Relaxed point defects in VAl38N39 (P31m)

Each is one defect in a periodic cell, named by the atoms that it adds and removes. Nearby atoms may have rearranged, and its site needn't be the most stable one. Unless it was free, the lattice is the bulk crystal's, which may come from another functional.

One N vacancy (Al114N116V3, net moment 7 μB), relaxed in r2SCAN:
233
Lattice="-8.0512 -4.6484 0 8.0512 -4.6484 0 0 0 32.7428" pbc="T T T"
Al -2.647 -7.732 0.024
Al -5.286 -6.191 0.041
Al 0.033 -6.198 0.02
V -8.02 -4.648 0.024
V 2.719 -4.648 0.019
Al -5.286 -3.105 0.041
Al 0.033 -3.099 0.02
Al -2.647 -1.565 0.024
N -2.657 -7.751 1.926
N -5.35 -6.198 1.938
N 0.023 -6.199 1.92
N -5.35 -3.099 1.938
N 0.023 -3.097 1.92
N -2.657 -1.546 1.926
N -8.027 -4.648 2.004
N -2.677 -4.648 1.97
N 2.708 -4.648 2.001
Al -3.55 -6.194 2.548
Al -0.886 -4.648 2.54
Al -3.55 -3.102 2.548
Al -0.876 -7.738 2.571
Al 1.802 -6.202 2.572
Al -6.232 -4.648 2.579
Al 4.51 -4.648 2.571
Al 1.802 -3.094 2.572
Al -0.876 -1.559 2.571
N -0.871 -4.648 4.45
N -0.873 -7.742 4.468
N -3.558 -6.204 4.459
N 1.808 -6.202 4.468
N -6.233 -4.648 4.472
N 4.503 -4.648 4.468
N -3.558 -3.093 4.459
N 1.808 -3.095 4.468
N -0.873 -1.554 4.468
Al 0.917 -7.749 5.089
Al -1.77 -6.194 5.08
Al 3.602 -6.198 5.083
Al -4.442 -4.648 5.082
Al 0.914 -4.648 5.082
Al 6.289 -4.648 5.087
Al -1.77 -3.103 5.08
Al 3.602 -3.099 5.083
Al 0.917 -1.548 5.089
N 0.92 -7.748 6.987
N -1.764 -6.196 6.982
N 3.603 -6.197 6.983
N -4.445 -4.648 6.983
N 0.919 -4.648 6.982
N 6.289 -4.648 6.986
N -1.764 -3.1 6.982
N 3.603 -3.099 6.983
N 0.92 -1.549 6.987
Al -2.658 -7.747 7.603
Al -5.34 -6.197 7.604
Al 0.025 -6.198 7.604
Al -8.025 -4.648 7.608
Al -2.657 -4.648 7.605
Al 2.709 -4.648 7.603
Al -5.34 -3.099 7.604
Al 0.025 -3.099 7.604
Al -2.658 -1.55 7.603
N -2.655 -7.747 9.503
N -5.338 -6.198 9.504
N 0.028 -6.198 9.504
N -8.023 -4.648 9.507
N -2.655 -4.648 9.504
N 2.712 -4.648 9.503
N -5.338 -3.099 9.504
N 0.028 -3.099 9.504
N -2.655 -1.55 9.503
Al -0.866 -7.747 10.125
Al -3.549 -6.198 10.124
Al 1.818 -6.198 10.124
Al -6.233 -4.648 10.125
Al -0.865 -4.648 10.124
Al 4.502 -4.648 10.123
Al -3.549 -3.099 10.124
Al 1.818 -3.099 10.124
Al -0.866 -1.55 10.125
N -0.863 -7.747 12.024
N -3.546 -6.198 12.024
N 1.821 -6.198 12.024
N -6.23 -4.648 12.024
N -0.863 -4.648 12.024
N 4.505 -4.648 12.023
N -3.546 -3.099 12.024
N 1.821 -3.099 12.024
N -0.863 -1.55 12.024
Al 0.927 -7.747 12.644
Al -1.757 -6.198 12.644
Al 3.61 -6.198 12.644
Al -4.441 -4.648 12.644
Al 0.927 -4.648 12.644
Al 6.294 -4.648 12.644
Al -1.757 -3.099 12.644
Al 3.61 -3.099 12.644
Al 0.927 -1.55 12.644
N 0.929 -7.747 14.544
N -1.754 -6.198 14.544
N 3.613 -6.198 14.544
N -4.438 -4.648 14.544
N 0.93 -4.648 14.544
N 6.297 -4.648 14.544
N -1.754 -3.099 14.544
N 3.613 -3.099 14.544
N 0.929 -1.55 14.544
Al -2.649 -7.747 15.164
Al -5.332 -6.198 15.164
Al 0.035 -6.198 15.164
Al -8.016 -4.648 15.164
Al -2.648 -4.648 15.165
Al 2.719 -4.648 15.164
Al -5.332 -3.099 15.164
Al 0.035 -3.099 15.164
Al -2.649 -1.549 15.164
N -2.646 -7.747 17.064
N -5.329 -6.198 17.064
N 0.038 -6.198 17.064
N -8.013 -4.648 17.064
N -2.646 -4.648 17.064
N 2.722 -4.648 17.064
N -5.329 -3.099 17.064
N 0.038 -3.099 17.064
N -2.646 -1.549 17.064
Al -0.856 -7.747 17.684
Al -3.54 -6.198 17.685
Al 1.828 -6.198 17.684
Al -6.224 -4.648 17.684
Al -0.856 -4.648 17.685
Al 4.511 -4.648 17.684
Al -3.54 -3.099 17.685
Al 1.828 -3.099 17.684
Al -0.856 -1.549 17.684
N -0.853 -7.747 19.584
N -3.537 -6.198 19.584
N 1.83 -6.198 19.584
N -6.221 -4.648 19.584
N -0.853 -4.648 19.584
N 4.514 -4.648 19.584
N -3.537 -3.099 19.584
N 1.83 -3.099 19.584
N -0.853 -1.549 19.584
Al 0.936 -7.747 20.204
Al -1.748 -6.198 20.204
Al 3.62 -6.198 20.204
Al -4.431 -4.648 20.204
Al 0.936 -4.648 20.204
Al 6.304 -4.648 20.204
Al -1.748 -3.099 20.204
Al 3.62 -3.099 20.204
Al 0.936 -1.549 20.204
N 0.939 -7.747 22.093
N -1.745 -6.198 22.093
N 3.622 -6.198 22.093
N -4.429 -4.648 22.093
N 0.939 -4.648 22.093
N 6.306 -4.648 22.093
N -1.745 -3.099 22.093
N 3.622 -3.099 22.093
N 0.939 -1.549 22.093
Al -0.85 -7.748 22.703
Al -3.534 -6.198 22.703
Al 1.833 -6.198 22.703
Al -6.218 -4.648 22.703
Al -0.85 -4.648 22.703
Al 4.518 -4.648 22.702
Al -3.534 -3.099 22.703
Al 1.833 -3.099 22.703
Al -0.85 -1.549 22.703
N -0.846 -7.748 24.592
N -3.531 -6.198 24.593
N 1.836 -6.198 24.592
N -6.215 -4.648 24.592
N -0.848 -4.648 24.591
N 4.52 -4.648 24.591
N -3.531 -3.099 24.593
N 1.836 -3.099 24.592
N -0.846 -1.549 24.592
Al 0.943 -7.748 25.205
Al -1.74 -6.199 25.202
Al 3.625 -6.197 25.201
Al -4.426 -4.648 25.201
Al 0.941 -4.648 25.202
Al 6.31 -4.648 25.204
Al -1.74 -3.098 25.202
Al 3.625 -3.099 25.201
Al 0.943 -1.549 25.205
N 0.947 -7.749 27.095
N -1.737 -6.201 27.091
N 3.627 -6.198 27.09
N -4.422 -4.648 27.092
N 0.941 -4.648 27.089
N 6.312 -4.648 27.092
N -1.737 -3.096 27.091
N 3.627 -3.099 27.09
N 0.947 -1.547 27.095
Al -0.842 -7.751 27.708
Al -3.526 -6.199 27.693
Al 1.838 -6.195 27.702
Al -6.209 -4.648 27.707
Al -0.848 -4.648 27.703
Al 4.522 -4.648 27.702
Al -3.526 -3.097 27.693
Al 1.838 -3.102 27.702
Al -0.842 -1.546 27.708
N -0.834 -7.756 29.596
N -3.523 -6.199 29.586
N 1.84 -6.191 29.588
N -6.199 -4.648 29.609
N -0.857 -4.648 29.588
N 4.517 -4.648 29.588
N -3.523 -3.097 29.586
N 1.84 -3.106 29.588
N -0.834 -1.54 29.596
Al 0.957 -7.737 30.213
Al -1.731 -6.21 30.209
Al 3.627 -6.2 30.201
Al -4.409 -4.648 30.182
Al 0.929 -4.648 30.205
Al 6.301 -4.648 30.215
Al -1.731 -3.087 30.209
Al 3.627 -3.097 30.201
Al 0.957 -1.56 30.213
N 1 -7.706 32.106
N -1.726 -6.252 32.098
N 3.649 -6.25 32.09
N 0.864 -4.648 32.095
N 6.232 -4.648 32.109
N -1.726 -3.045 32.098
N 3.649 -3.046 32.09
N 1 -1.591 32.106
V -2.808 -4.648 32.647
